Relaxed point defects in Zn5Te4Se (P3m1)

Each is one defect in a periodic cell, named by the atoms that it adds and removes. Nearby atoms may have rearranged, and its site needn't be the most stable one. Unless it was free, the lattice is the bulk crystal's, which may come from another functional.

One interstitial Cl atom (ClSe8Te32Zn40), relaxed in r2SCAN with the lattice free:
81
Lattice="4.2598 7.3782 0 4.2598 -7.3782 0 0 0 -35.2046" pbc="T T T"
Te 2.129 -3.687 -32.587
Te 6.389 -3.685 -32.596
Te 4.261 0.001 -32.596
Te 8.517 0.001 -32.596
Zn 4.265 -4.92 -31.647
Zn 2.129 -1.221 -31.647
Zn 6.389 -1.228 -31.642
Zn 4.253 2.458 -31.647
Se 4.269 -4.922 -29.199
Se 2.129 -1.216 -29.199
Se 6.389 -1.228 -29.193
Se 4.249 2.456 -29.199
Zn 2.129 -3.687 -28.529
Zn 6.389 -3.68 -28.452
Zn 4.265 -0.002 -28.452
Zn 8.512 -0.002 -28.452
Te 2.129 -3.687 -25.913
Te 6.389 -3.671 -25.807
Te 4.273 -0.006 -25.807
Te 8.505 -0.006 -25.807
Zn 4.231 -4.9 -24.9
Zn 2.129 -1.26 -24.9
Zn 4.287 2.478 -24.9
Zn 6.389 -1.228 -24.747
Se 4.161 -4.86 -22.477
Se 2.129 -1.341 -22.477
Se 4.357 2.518 -22.477
Se 6.389 -1.228 -22.307
Zn 2.129 -3.687 -21.756
Zn 0.076 0.047 -21.613
Zn 4.182 0.047 -21.613
Zn 2.129 3.602 -21.613
Cl 2.129 1.232 -20.661
Te 2.129 -3.687 -18.994
Te 6.389 -3.566 -18.82
Te 4.363 -0.058 -18.82
Te 8.414 -0.058 -18.82
Zn 4.266 -4.921 -18.012
Zn 2.129 -1.219 -18.012
Zn 4.252 2.457 -18.012
Zn 6.389 -1.228 -17.712
Te 4.253 -4.913 -15.313
Te 2.129 -1.235 -15.313
Te 4.265 2.465 -15.313
Te 6.389 -1.228 -15.124
Zn 2.129 -3.687 -14.358
Zn 0.037 0.024 -14.336
Zn 4.221 0.024 -14.336
Zn 2.129 3.647 -14.336
Te 2.129 -3.687 -11.697
Te 0.01 0.009 -11.68
Te 4.248 0.009 -11.68
Te 2.129 3.678 -11.68
Zn 4.254 -4.914 -10.752
Zn 2.129 -1.233 -10.752
Zn 6.389 -1.228 -10.782
Zn 4.264 2.464 -10.752
Te 4.257 -4.916 -8.103
Te 2.129 -1.23 -8.103
Te 6.389 -1.228 -8.122
Te 4.261 2.463 -8.103
Zn 2.129 -3.687 -7.173
Zn 6.389 -3.683 -7.183
Zn 4.262 0 -7.183
Zn 8.516 0 -7.183
Te 4.258 -7.376 -4.536
Te 2.129 -3.687 -4.529
Te 6.389 -3.687 -4.536
Te 4.259 0.002 -4.536
Zn 4.26 -4.917 -3.602
Zn 2.129 -1.227 -3.602
Zn 6.389 -1.228 -3.604
Zn 4.258 2.461 -3.602
Te 4.258 -4.916 -0.96
Te 2.129 -1.228 -0.96
Te 6.389 -1.228 -0.963
Te 4.259 2.462 -0.96
Zn 4.258 -7.376 -0.027
Zn 2.129 -3.687 -0.02
Zn 6.389 -3.686 -0.027
Zn 4.259 0.002 -0.027
